Relaxed structures from a DFT study of Pd on Al's site in AlN (P63mc)

They can include metastable forms and reference structures, such as a clean host or a free molecule. Learned potentials proposed many of the starting structures, and made any amorphous part.

A periodic cell (Al149N150Pd, charge +1, net moment 2 μB), relaxed in HSE06:
300
Lattice="15.5237 0 0 -7.7618 13.4439 0 0 0 14.9044" pbc="T T T"
Al 0.013 1.801 -0.001
Al 3.104 1.796 -0.001
Al 6.195 1.801 0
Al 9.264 1.84 0.019
Al 12.468 1.84 0.019
Al -1.543 4.493 0.001
Al 1.554 4.48 -0.001
Al 4.654 4.48 -0.001
Al 7.751 4.493 0.001
Al 10.866 4.49 -0.001
Al -0.006 7.156 0.001
Al 3.104 7.154 -0.001
Al 6.214 7.156 0.001
Al 1.536 9.792 0.019
Al 4.672 9.792 0.018
Al -1.561 9.855 -0.001
Al 7.769 9.855 -0.001
Al -6.195 12.55 0.001
Al -3.121 12.55 0.001
Al -0.067 12.567 0.019
Al 6.275 12.567 0.018
N 0.001 1.794 1.897
N 3.104 1.794 1.896
N 6.207 1.794 1.897
N 9.303 1.8 1.902
N 12.429 1.8 1.902
N -1.55 4.483 1.898
N 1.553 4.481 1.896
N 4.655 4.481 1.896
N 7.758 4.483 1.898
N 10.866 4.481 1.898
N -3.105 7.17 1.896
N -0.001 7.167 1.898
N 3.104 7.168 1.897
N 6.209 7.167 1.898
N 9.313 7.17 1.896
N 1.55 9.846 1.902
N 4.658 9.846 1.902
N -4.658 9.86 1.896
N -1.552 9.859 1.898
N 7.76 9.859 1.898
N -6.207 12.549 1.898
N -3.109 12.549 1.898
N 3.104 12.548 1.872
N -0.013 12.553 1.902
N 6.221 12.553 1.902
Al 1.555 0.898 2.486
Al 4.653 0.898 2.486
Al 7.751 0.902 2.497
Al 10.866 0.942 2.472
Al 13.98 0.902 2.497
Al 0.002 3.587 2.486
Al 3.104 3.585 2.485
Al 6.206 3.587 2.486
Al 9.31 3.599 2.491
Al 12.422 3.599 2.491
Al -1.554 6.275 2.487
Al 1.551 6.27 2.486
Al 4.657 6.27 2.486
Al 7.762 6.275 2.487
Al 10.866 6.277 2.484
Al -3.108 8.961 2.484
Al -0.011 8.952 2.491
Al 3.104 8.951 2.497
Al 6.219 8.953 2.491
Al 9.316 8.961 2.484
Al -1.567 11.648 2.491
Al 1.512 11.629 2.473
Al 4.695 11.629 2.472
Al 7.775 11.648 2.491
Al -4.658 11.65 2.487
N 1.551 0.896 4.382
N 4.657 0.896 4.382
N 7.761 0.896 4.388
N 10.866 0.887 4.363
N 13.971 0.896 4.388
N -0.001 3.585 4.382
N 3.104 3.585 4.381
N 6.209 3.585 4.382
N 9.314 3.584 4.385
N 12.417 3.584 4.385
N -1.553 6.274 4.383
N 1.552 6.274 4.382
N 4.656 6.274 4.382
N 7.761 6.274 4.383
N 10.866 6.274 4.38
N -3.105 8.963 4.38
N 0 8.964 4.385
N 3.104 8.962 4.388
N 6.208 8.964 4.385
N 9.313 8.963 4.38
N -4.658 11.651 4.383
N -1.552 11.651 4.385
N 1.56 11.656 4.364
N 4.648 11.656 4.363
N 7.76 11.651 4.385
Al 0.003 1.795 4.971
Al 3.104 1.793 4.969
Al 6.205 1.795 4.971
Al 9.312 1.793 4.97
Al 12.419 1.793 4.97
Al -1.551 4.482 4.97
Al 1.552 4.481 4.969
Al 4.656 4.481 4.969
Al 7.759 4.482 4.97
Al 10.866 4.485 4.971
Al -3.106 7.17 4.968
Al -0.001 7.168 4.97
Al 3.104 7.166 4.971
Al 6.209 7.168 4.97
Al 9.314 7.171 4.968
Al -4.658 9.858 4.968
Al -1.556 9.857 4.971
Al 1.552 9.858 4.97
Al 4.656 9.858 4.97
Al 7.764 9.857 4.971
Al -6.209 12.549 4.97
Al -3.107 12.549 4.97
Al -0.002 12.548 4.97
Al 3.104 12.548 4.977
Al 6.209 12.548 4.97
N -0.001 1.792 6.866
N 3.104 1.793 6.865
N 6.209 1.792 6.866
N 9.319 1.789 6.869
N 12.413 1.789 6.869
N -1.553 4.481 6.866
N 1.552 4.481 6.865
N 4.656 4.481 6.865
N 7.761 4.481 6.866
N 10.866 4.482 6.866
N -3.106 7.17 6.865
N 0 7.17 6.866
N 3.104 7.171 6.866
N 6.208 7.17 6.866
N 9.314 7.17 6.865
N -4.658 9.859 6.865
N -1.554 9.859 6.866
N 1.552 9.865 6.869
N 4.656 9.865 6.869
N 7.762 9.859 6.866
N -6.211 12.548 6.866
N -3.105 12.548 6.866
N 0.005 12.545 6.869
N 3.104 12.548 6.872
N 6.203 12.545 6.869
Al 7.76 0.897 7.449
Al 13.972 0.897 7.449
Al 9.314 3.588 7.45
Al 12.418 3.588 7.45
Al -0.003 8.962 7.45
Al 3.104 8.961 7.449
Al 6.211 8.962 7.45
Al -1.555 11.65 7.45
Al 7.763 11.65 7.45
Al 1.553 0.897 7.451
Al 4.655 0.897 7.451
Al 10.866 0.895 7.465
Al 0 3.586 7.451
Al 3.104 3.585 7.451
Al 6.208 3.586 7.451
Al -1.554 6.274 7.45
Al 1.551 6.273 7.451
Al 4.657 6.273 7.451
Al 7.762 6.274 7.45
Al 10.866 6.275 7.452
Al -3.107 8.962 7.452
Al 9.315 8.962 7.452
Al -4.658 11.65 7.45
Al 1.553 11.652 7.465
Al 4.655 11.652 7.465
N 1.552 0.896 9.348
N 4.656 0.896 9.348
N 7.759 0.897 9.347
N 13.972 0.897 9.347
N 0 3.585 9.348
N 3.104 3.585 9.348
N 6.208 3.585 9.348
N 9.314 3.586 9.347
N 12.418 3.586 9.347
N -1.554 6.274 9.347
N 1.552 6.273 9.348
N 4.657 6.273 9.348
N 7.762 6.274 9.347
N 10.866 6.274 9.349
N -3.106 8.963 9.349
N -0.002 8.962 9.347
N 3.104 8.961 9.347
N 6.21 8.962 9.347
N 9.314 8.963 9.349
N -4.658 11.65 9.347
N -1.554 11.651 9.347
N 7.762 11.651 9.347
N 10.866 0.89 9.375
N 1.557 11.655 9.375
N 4.651 11.655 9.375
Al 0.004 1.795 9.933
Al 3.104 1.794 9.933
Al 6.204 1.795 9.933
Al 9.304 1.8 9.93
Al 12.428 1.8 9.929
Al -1.551 4.484 9.931
Al 1.553 4.481 9.933
Al 4.656 4.481 9.933
Al 7.759 4.484 9.931
Al 10.866 4.484 9.933
Al -3.106 7.17 9.934
Al -0.002 7.167 9.931
Al 3.104 7.165 9.933
Al 6.21 7.167 9.931
Al 9.314 7.17 9.934
Al 1.55 9.847 9.929
Al 4.658 9.847 9.929
Al -4.658 9.859 9.934
Al -1.555 9.858 9.933
Al 7.763 9.858 9.933
Al -6.207 12.548 9.931
Al -3.108 12.548 9.931
Al -0.012 12.552 9.93
Al 6.22 12.552 9.929
Al 3.104 12.548 9.957
N 0.002 1.794 11.832
N 3.104 1.794 11.832
N 6.206 1.794 11.832
N 9.302 1.801 11.827
N 12.429 1.801 11.827
N -1.55 4.483 11.829
N 1.553 4.481 11.832
N 4.655 4.481 11.832
N 7.758 4.483 11.829
N 10.866 4.481 11.833
N -3.105 7.17 11.832
N -0.001 7.166 11.829
N 3.104 7.167 11.832
N 6.209 7.166 11.829
N 9.313 7.17 11.832
N 1.55 9.845 11.827
N 4.658 9.845 11.827
N -4.658 9.859 11.832
N -1.553 9.859 11.833
N 7.761 9.859 11.833
N -6.207 12.55 11.829
N -3.109 12.55 11.829
N -0.013 12.553 11.828
N 6.221 12.553 11.827
N 3.104 12.548 11.936
Al 1.555 0.897 12.416
Al 4.653 0.897 12.416
Al 7.753 0.901 12.415
Al 10.866 0.946 12.387
Al 13.979 0.901 12.415
Al 0.002 3.588 12.416
Al 3.104 3.585 12.417
Al 6.206 3.588 12.416
Al 9.308 3.598 12.416
Al 12.424 3.598 12.416
Al -1.554 6.274 12.415
Al 1.551 6.27 12.416
Al 4.657 6.27 12.416
Al 7.762 6.274 12.415
Al 10.866 6.276 12.418
Al -3.108 8.961 12.418
Al -0.009 8.951 12.416
Al 3.104 8.953 12.415
Al 6.217 8.951 12.416
Al 9.316 8.961 12.418
Al 1.508 11.626 12.387
Al 4.7 11.626 12.387
Al -4.658 11.651 12.415
Al -1.567 11.65 12.416
Al 7.775 11.65 12.416
N 1.555 0.896 14.316
N 4.654 0.896 14.316
N 7.755 0.9 14.318
N 13.977 0.9 14.318
N 10.866 1.087 14.293
N 0.001 3.588 14.316
N 3.104 3.585 14.316
N 6.207 3.588 14.316
N 9.303 3.608 14.315
N 12.429 3.608 14.315
N -1.555 6.275 14.314
N 1.55 6.271 14.316
N 4.658 6.271 14.316
N 7.763 6.275 14.314
N 10.866 6.277 14.316
N -0.016 8.942 14.315
N 6.224 8.942 14.315
N -3.108 8.961 14.316
N 3.104 8.955 14.318
N 9.316 8.961 14.316
N -4.658 11.649 14.314
N -1.578 11.649 14.315
N 1.387 11.556 14.293
N 4.821 11.556 14.293
N 7.786 11.649 14.315
Pd 3.104 12.548 14.776
Al -3.107 7.171 14.902
Al 9.315 7.171 14.902
Al -4.658 9.858 14.902

A periodic cell (Al149N150Pd, net moment 3 μB), relaxed in HSE06:
300
Lattice="15.5237 0 0 -7.7618 13.4439 0 0 0 14.9044" pbc="T T T"
Al 0.004 1.796 -0.001
Al 3.104 1.795 -0.001
Al 6.204 1.796 -0.001
Al 9.29 1.821 0.007
Al 12.442 1.821 0.007
Al -1.547 4.489 0.001
Al 1.553 4.48 -0.001
Al 4.655 4.48 -0.001
Al 7.755 4.489 0.001
Al -0.004 7.161 0.001
Al 3.104 7.165 -0.001
Al 6.212 7.161 0.001
Al 1.539 9.825 0.007
Al 4.669 9.825 0.007
Al -6.2 12.55 0.001
Al -3.115 12.55 0.001
Al -0.037 12.554 0.007
Al 6.245 12.554 0.008
N -0.001 1.792 1.898
N 3.104 1.794 1.898
N 6.209 1.792 1.898
N 9.312 1.797 1.903
N 12.42 1.797 1.903
N -1.551 4.483 1.899
N 1.552 4.481 1.898
N 4.656 4.481 1.898
N 7.759 4.483 1.899
N 10.866 4.482 1.897
N -3.105 7.17 1.897
N -0.001 7.167 1.899
N 3.104 7.171 1.898
N 6.209 7.167 1.899
N 9.313 7.17 1.897
N -4.658 9.86 1.897
N -1.553 9.859 1.897
N 1.549 9.855 1.903
N 4.659 9.855 1.903
N 7.761 9.859 1.897
N -6.208 12.549 1.899
N -3.108 12.549 1.899
N -0.005 12.548 1.903
N 6.213 12.548 1.903
N 3.104 12.548 2.089
Al 1.552 0.897 2.484
Al 4.656 0.897 2.484
Al 7.761 0.896 2.49
Al 10.866 0.922 2.515
Al 13.97 0.896 2.49
Al 0 3.585 2.484
Al 3.104 3.585 2.484
Al 6.208 3.585 2.484
Al 9.312 3.591 2.487
Al 12.42 3.591 2.487
Al -1.554 6.274 2.485
Al 1.552 6.273 2.484
Al 4.656 6.273 2.484
Al 7.762 6.274 2.485
Al 10.866 6.275 2.482
Al -3.106 8.962 2.482
Al -0.005 8.958 2.487
Al 3.104 8.963 2.49
Al 6.213 8.958 2.487
Al 9.314 8.962 2.482
Al 1.53 11.639 2.515
Al 4.678 11.639 2.515
Al -4.658 11.651 2.485
Al -1.559 11.65 2.487
Al 7.767 11.65 2.487
N 1.552 0.897 4.381
N 4.656 0.897 4.381
N 7.761 0.897 4.387
N 10.866 0.913 4.408
N 13.971 0.897 4.387
N 0 3.586 4.381
N 3.104 3.585 4.382
N 6.208 3.586 4.381
N 9.312 3.588 4.384
N 12.42 3.589 4.384
N -1.554 6.274 4.382
N 1.552 6.273 4.381
N 4.656 6.273 4.381
N 7.762 6.274 4.382
N 10.866 6.275 4.38
N -3.106 8.962 4.38
N -0.003 8.96 4.384
N 3.104 8.963 4.387
N 6.211 8.96 4.384
N 9.314 8.962 4.38
N 1.538 11.644 4.408
N 4.67 11.644 4.408
N -4.658 11.651 4.382
N -1.557 11.651 4.384
N 7.765 11.651 4.384
Al 0.001 1.794 4.968
Al 3.104 1.793 4.968
Al 6.207 1.794 4.968
Al 9.309 1.799 4.978
Al 12.422 1.799 4.978
Al -1.552 4.483 4.968
Al 1.552 4.481 4.968
Al 4.656 4.481 4.968
Al 7.76 4.483 4.968
Al 10.866 4.484 4.968
Al -3.106 7.171 4.967
Al -0.001 7.168 4.968
Al 3.104 7.168 4.968
Al 6.209 7.168 4.968
Al 9.314 7.171 4.967
Al -4.658 9.859 4.967
Al -1.555 9.858 4.968
Al 1.548 9.853 4.978
Al 4.66 9.853 4.978
Al 7.763 9.858 4.968
Al -6.208 12.548 4.968
Al -3.108 12.548 4.968
Al -0.008 12.548 4.978
Al 3.104 12.548 4.959
Al 6.216 12.548 4.978
N 0.002 1.794 6.864
N 3.104 1.793 6.865
N 6.206 1.794 6.864
N 9.31 1.796 6.873
N 12.421 1.796 6.873
N -1.552 4.483 6.865
N 1.552 4.481 6.865
N 4.656 4.481 6.865
N 7.76 4.483 6.865
N 10.866 4.483 6.865
N -3.106 7.17 6.865
N -0.001 7.169 6.865
N 3.104 7.167 6.864
N 6.209 7.169 6.865
N 9.314 7.17 6.865
N -4.658 9.859 6.865
N -1.555 9.858 6.865
N 1.55 9.855 6.873
N 4.658 9.855 6.873
N 7.763 9.858 6.865
N -6.209 12.549 6.865
N -3.107 12.549 6.865
N -0.005 12.549 6.873
N 3.104 12.548 6.864
N 6.213 12.549 6.873
Al 10.866 0.896 7.448
Al 1.552 11.652 7.448
Al 4.656 11.652 7.448
Al 1.553 0.897 7.452
Al 4.655 0.897 7.452
Al 7.757 0.899 7.451
Al 13.975 0.899 7.451
Al 0 3.586 7.451
Al 3.104 3.585 7.452
Al 6.208 3.586 7.452
Al 9.313 3.59 7.452
Al 12.419 3.59 7.452
Al -1.553 6.274 7.451
Al 1.551 6.273 7.451
Al 4.657 6.273 7.451
Al 7.761 6.274 7.451
Al 10.866 6.275 7.452
Al -3.106 8.962 7.452
Al -0.004 8.96 7.452
Al 3.104 8.958 7.451
Al 6.212 8.96 7.452
Al 9.314 8.962 7.452
Al -1.557 11.65 7.452
Al 7.765 11.65 7.452
Al -4.658 11.651 7.451
N 1.553 0.897 9.349
N 4.655 0.897 9.349
N 7.756 0.899 9.344
N 10.866 0.898 9.349
N 13.975 0.899 9.344
N 0 3.586 9.349
N 3.104 3.585 9.349
N 6.208 3.586 9.349
N 9.313 3.59 9.347
N 12.418 3.59 9.346
N -1.554 6.274 9.348
N 1.551 6.273 9.349
N 4.657 6.273 9.349
N 7.762 6.274 9.348
N 10.866 6.275 9.35
N -3.106 8.962 9.35
N -0.005 8.96 9.346
N 3.104 8.957 9.344
N 6.213 8.96 9.346
N 9.314 8.962 9.35
N -1.558 11.649 9.346
N 7.766 11.649 9.346
N -4.658 11.651 9.348
N 1.551 11.651 9.349
N 4.657 11.651 9.349
Al 0.001 1.794 9.935
Al 3.104 1.793 9.935
Al 6.207 1.794 9.935
Al 9.308 1.797 9.923
Al 12.424 1.797 9.923
Al -1.552 4.483 9.935
Al 1.552 4.481 9.935
Al 4.656 4.481 9.935
Al 7.76 4.483 9.935
Al 10.866 4.483 9.936
Al -3.106 7.17 9.936
Al -0.001 7.169 9.935
Al 3.104 7.168 9.935
Al 6.209 7.169 9.935
Al 9.314 7.17 9.936
Al -4.658 9.859 9.936
Al -1.554 9.858 9.936
Al 1.551 9.852 9.923
Al 4.657 9.852 9.923
Al 7.762 9.858 9.936
Al -6.209 12.548 9.935
Al -3.107 12.548 9.935
Al 3.104 12.548 9.929
Al -0.007 12.551 9.923
Al 6.215 12.551 9.923
N 0.002 1.795 11.833
N 3.104 1.794 11.833
N 6.206 1.795 11.833
N 9.303 1.799 11.815
N 12.429 1.799 11.815
N -1.551 4.483 11.831
N 1.552 4.481 11.833
N 4.656 4.481 11.833
N 7.759 4.483 11.831
N 10.866 4.481 11.834
N -3.105 7.17 11.834
N -0.001 7.167 11.831
N 3.104 7.167 11.833
N 6.209 7.167 11.831
N 9.313 7.17 11.834
N 1.551 9.846 11.815
N 4.657 9.846 11.815
N -4.658 9.859 11.834
N -1.553 9.859 11.834
N 7.761 9.859 11.834
N -6.208 12.549 11.831
N -3.108 12.549 11.831
N 3.104 12.548 11.839
N -0.012 12.554 11.815
N 6.22 12.554 11.815
Al 1.553 0.897 12.419
Al 4.655 0.897 12.419
Al 7.76 0.897 12.413
Al 10.866 0.917 12.383
Al 13.972 0.897 12.413
Al 0 3.586 12.419
Al 3.104 3.585 12.419
Al 6.208 3.586 12.419
Al 9.31 3.587 12.418
Al 12.421 3.587 12.418
Al -1.553 6.274 12.419
Al 1.551 6.273 12.419
Al 4.657 6.273 12.419
Al 7.761 6.274 12.418
Al 10.866 6.274 12.42
Al -3.106 8.963 12.42
Al -0.001 8.959 12.418
Al 3.104 8.961 12.413
Al 6.209 8.959 12.418
Al 9.314 8.963 12.42
Al 1.534 11.641 12.382
Al 4.674 11.641 12.382
Al -4.658 11.652 12.418
Al -1.556 11.653 12.418
Al 7.764 11.653 12.418
N 1.554 0.898 14.318
N 4.654 0.898 14.318
N 7.757 0.899 14.316
N 13.975 0.899 14.316
N 10.866 1.075 14.254
N 0.002 3.587 14.318
N 3.104 3.585 14.317
N 6.206 3.587 14.318
N 9.302 3.606 14.316
N 12.43 3.606 14.316
N -1.554 6.275 14.316
N 1.552 6.271 14.318
N 4.656 6.271 14.318
N 7.762 6.275 14.316
N 10.866 6.276 14.318
N -0.013 8.942 14.316
N 6.221 8.942 14.316
N -3.108 8.962 14.318
N 3.104 8.958 14.316
N 9.316 8.962 14.318
N 1.397 11.562 14.254
N 4.811 11.562 14.254
N -4.658 11.65 14.316
N -1.577 11.651 14.316
N 7.785 11.651 14.316
Al 10.866 4.484 14.901
Al -3.106 7.17 14.903
Al 9.314 7.171 14.903
Al -4.658 9.859 14.903
Al -1.555 9.858 14.901
Al 7.763 9.858 14.901
Pd 3.104 12.548 14.899

A periodic cell (Al149N150Pd, charge -1, net moment 2 μB), relaxed in HSE06:
300
Lattice="15.5237 0 0 -7.7618 13.4439 0 0 0 14.9044" pbc="T T T"
Al 3.101 1.793 0.001
Al 6.205 1.795 -0.001
Al 9.292 1.835 0.006
Al 12.416 1.828 -0.001
Al -1.543 4.495 0.004
Al 1.551 4.477 0.001
Al 4.651 4.477 0.002
Al 7.746 4.496 0.006
Al -3.102 7.173 -0.001
Al 0.001 7.167 0.002
Al 3.104 7.163 0
Al 6.213 7.152 0.005
Al 9.313 7.171 -0.001
Al 1.557 9.848 0.003
Al 4.676 9.819 0.008
Al -4.654 9.861 -0.001
Al -6.196 12.549 0.003
Al 6.231 12.53 -0.001
Al -3.107 12.55 0.002
Al -0.004 12.555 0.002
N -0.002 1.792 1.899
N 3.102 1.793 1.9
N 6.206 1.794 1.901
N 9.303 1.808 1.91
N 12.421 1.803 1.903
N -1.548 4.487 1.903
N 1.551 4.479 1.9
N 4.653 4.479 1.901
N 7.753 4.487 1.906
N 10.865 4.486 1.899
N -3.103 7.172 1.899
N 0.001 7.168 1.902
N 3.104 7.166 1.901
N 6.209 7.161 1.905
N 9.313 7.17 1.9
N 4.663 9.842 1.91
N -4.655 9.86 1.899
N -1.551 9.86 1.899
N 1.553 9.853 1.905
N 7.763 9.856 1.899
N -6.204 12.549 1.902
N -3.107 12.55 1.902
N 6.217 12.545 1.902
N -0.004 12.551 1.904
N 3.11 12.551 2.111
Al 1.549 0.896 2.484
Al 4.656 0.897 2.484
Al 7.764 0.897 2.486
Al 10.861 0.911 2.495
Al 13.963 0.892 2.481
Al -0.002 3.583 2.484
Al 3.102 3.584 2.486
Al 6.207 3.585 2.486
Al 9.31 3.593 2.486
Al 12.419 3.59 2.483
Al -1.552 6.276 2.486
Al 1.552 6.272 2.485
Al 4.655 6.272 2.486
Al 7.762 6.275 2.489
Al 10.867 6.276 2.481
Al -3.102 8.965 2.482
Al 0.002 8.963 2.483
Al 3.106 8.964 2.487
Al 6.213 8.956 2.486
Al 9.315 8.963 2.481
Al 1.549 11.649 2.495
Al 4.665 11.64 2.495
Al -4.655 11.652 2.486
Al -1.551 11.654 2.482
Al 7.764 11.65 2.482
N 1.552 0.897 4.383
N 4.654 0.897 4.383
N 7.759 0.898 4.387
N 10.865 0.921 4.404
N 13.971 0.896 4.384
N 0 3.585 4.383
N 3.103 3.584 4.384
N 6.207 3.586 4.384
N 9.311 3.594 4.386
N 12.421 3.593 4.383
N -1.553 6.276 4.384
N 1.551 6.271 4.383
N 4.656 6.271 4.384
N 7.763 6.275 4.386
N 10.867 6.277 4.381
N -3.105 8.963 4.381
N -0.003 8.959 4.383
N 3.104 8.959 4.388
N 6.215 8.956 4.386
N 9.317 8.963 4.381
N 1.534 11.641 4.403
N 4.677 11.639 4.404
N -4.656 11.651 4.384
N -1.557 11.652 4.383
N 7.768 11.65 4.383
Al 3.106 12.549 4.931
Al -0.002 1.792 4.966
Al 3.103 1.792 4.969
Al 6.208 1.793 4.967
Al 9.312 1.8 4.971
Al 12.42 1.799 4.97
Al -1.552 4.484 4.967
Al 1.551 4.48 4.969
Al 4.655 4.48 4.969
Al 7.76 4.484 4.969
Al 10.866 4.485 4.966
Al -3.105 7.172 4.968
Al 0 7.17 4.968
Al 3.104 7.168 4.967
Al 6.21 7.168 4.969
Al 9.315 7.172 4.968
Al -4.656 9.859 4.968
Al -1.552 9.86 4.966
Al 1.55 9.856 4.972
Al 4.661 9.854 4.972
Al 7.764 9.858 4.966
Al -6.208 12.548 4.967
Al -3.105 12.548 4.967
Al -0.004 12.547 4.972
Al 6.214 12.546 4.971
N 3.105 12.549 6.848
N 0.002 1.794 6.863
N 3.103 1.793 6.866
N 6.204 1.795 6.863
N 9.31 1.798 6.868
N 12.423 1.798 6.868
N -1.551 4.484 6.865
N 1.552 4.48 6.866
N 4.655 4.48 6.866
N 7.759 4.483 6.865
N 10.867 4.485 6.863
N -3.105 7.172 6.866
N 0 7.169 6.865
N 3.104 7.165 6.864
N 6.209 7.167 6.866
N 9.315 7.171 6.867
N -4.657 9.859 6.866
N -1.554 9.859 6.864
N 1.551 9.855 6.869
N 4.659 9.853 6.869
N 7.764 9.858 6.864
N -6.208 12.548 6.865
N -3.106 12.549 6.865
N -0.005 12.549 6.869
N 6.215 12.549 6.868
Al 7.758 0.898 7.447
Al 10.866 0.894 7.44
Al 13.973 0.898 7.448
Al 9.314 3.589 7.449
Al 3.104 8.959 7.447
Al 6.212 8.961 7.45
Al 1.557 11.655 7.442
Al 4.654 11.653 7.44
Al 1.551 0.896 7.452
Al 4.656 0.897 7.452
Al -0.001 3.585 7.452
Al 3.103 3.585 7.453
Al 6.208 3.585 7.452
Al 12.418 3.588 7.45
Al -1.553 6.275 7.452
Al 1.551 6.273 7.452
Al 4.656 6.273 7.452
Al 7.762 6.274 7.453
Al 10.867 6.275 7.454
Al -3.104 8.964 7.454
Al -0.001 8.963 7.451
Al 9.314 8.963 7.454
Al -4.657 11.652 7.452
Al -1.554 11.651 7.451
Al 7.763 11.65 7.451
N 1.551 0.896 9.349
N 4.655 0.896 9.349
N 7.755 0.899 9.337
N 10.866 0.897 9.34
N 13.974 0.898 9.34
N -0.001 3.585 9.349
N 6.208 3.586 9.348
N 9.313 3.592 9.342
N 12.418 3.591 9.344
N -1.553 6.275 9.349
N 1.551 6.272 9.349
N 4.657 6.272 9.348
N 7.762 6.275 9.348
N -0.003 8.962 9.345
N 3.104 8.956 9.337
N 6.215 8.959 9.342
N -1.555 11.65 9.345
N 7.766 11.648 9.345
N -4.657 11.651 9.349
N 1.555 11.654 9.343
N 4.656 11.651 9.341
N 3.103 3.584 9.35
N 10.867 6.276 9.352
N -3.104 8.964 9.351
N 9.315 8.963 9.352
Al -0.003 1.792 9.938
Al 3.103 1.791 9.937
Al 6.208 1.793 9.936
Al 9.309 1.796 9.921
Al 12.421 1.795 9.925
Al -1.554 4.482 9.937
Al 1.55 4.481 9.937
Al 4.656 4.481 9.937
Al 7.761 4.482 9.936
Al 10.865 4.481 9.939
Al -3.104 7.171 9.939
Al 0 7.172 9.937
Al 3.104 7.169 9.936
Al 6.209 7.17 9.936
Al 9.313 7.17 9.939
Al -4.657 9.859 9.939
Al -1.55 9.86 9.939
Al 1.555 9.857 9.924
Al 4.656 9.854 9.921
Al 7.76 9.859 9.939
Al -6.21 12.547 9.937
Al -3.104 12.548 9.937
Al 6.211 12.549 9.926
Al -0.001 12.551 9.925
Al 3.108 12.551 9.942
N 0 1.793 11.834
N 3.102 1.792 11.834
N 6.203 1.795 11.832
N 9.294 1.805 11.802
N 12.431 1.803 11.81
N -1.55 4.486 11.831
N 1.55 4.479 11.834
N 4.654 4.479 11.833
N 7.756 4.485 11.83
N 10.864 4.482 11.837
N -3.104 7.172 11.836
N 0.001 7.17 11.832
N 3.103 7.163 11.832
N 6.208 7.165 11.83
N 9.314 7.171 11.836
N 1.556 9.847 11.811
N 4.656 9.837 11.803
N -4.656 9.859 11.836
N -1.549 9.861 11.836
N 7.76 9.858 11.837
N -6.206 12.548 11.832
N -3.105 12.549 11.832
N -0.008 12.557 11.812
N 3.112 12.554 11.846
N 6.222 12.553 11.812
Al 1.549 0.895 12.421
Al 4.656 0.896 12.421
Al 7.763 0.899 12.415
Al 10.859 0.933 12.416
Al 13.963 0.893 12.417
Al -0.003 3.584 12.421
Al 3.102 3.584 12.42
Al 6.208 3.586 12.421
Al 9.308 3.584 12.428
Al 12.42 3.585 12.426
Al -1.551 6.276 12.422
Al 1.551 6.273 12.421
Al 4.657 6.272 12.421
Al 7.759 6.273 12.422
Al 10.866 6.274 12.424
Al -3.101 8.965 12.424
Al 0.008 8.965 12.425
Al 3.107 8.962 12.415
Al 6.204 8.958 12.428
Al 9.313 8.964 12.424
Al 1.543 11.645 12.407
Al 4.68 11.629 12.415
Al -4.655 11.653 12.422
Al -1.547 11.658 12.425
Al 7.761 11.653 12.425
N 10.839 1.186 14.241
N 4.874 11.488 14.245
N 1.552 0.898 14.32
N 4.65 0.899 14.32
N 7.75 0.908 14.314
N 13.966 0.894 14.317
N 0.001 3.584 14.32
N 3.101 3.583 14.318
N 6.2 3.588 14.32
N 9.281 3.635 14.322
N 12.442 3.628 14.32
N -1.548 6.281 14.319
N 1.551 6.266 14.32
N 4.655 6.264 14.32
N 7.761 6.276 14.319
N 10.868 6.282 14.32
N -0.005 8.941 14.321
N 3.108 8.943 14.314
N 6.232 8.913 14.322
N -3.102 8.965 14.321
N 9.32 8.962 14.32
N 1.392 11.553 14.253
N -4.651 11.652 14.319
N -1.572 11.658 14.32
N 7.803 11.651 14.32
Al -0.008 1.789 14.903
Al 10.862 4.482 14.898
Al -1.543 9.864 14.9
Al 7.758 9.856 14.899
Pd 3.147 12.579 14.876
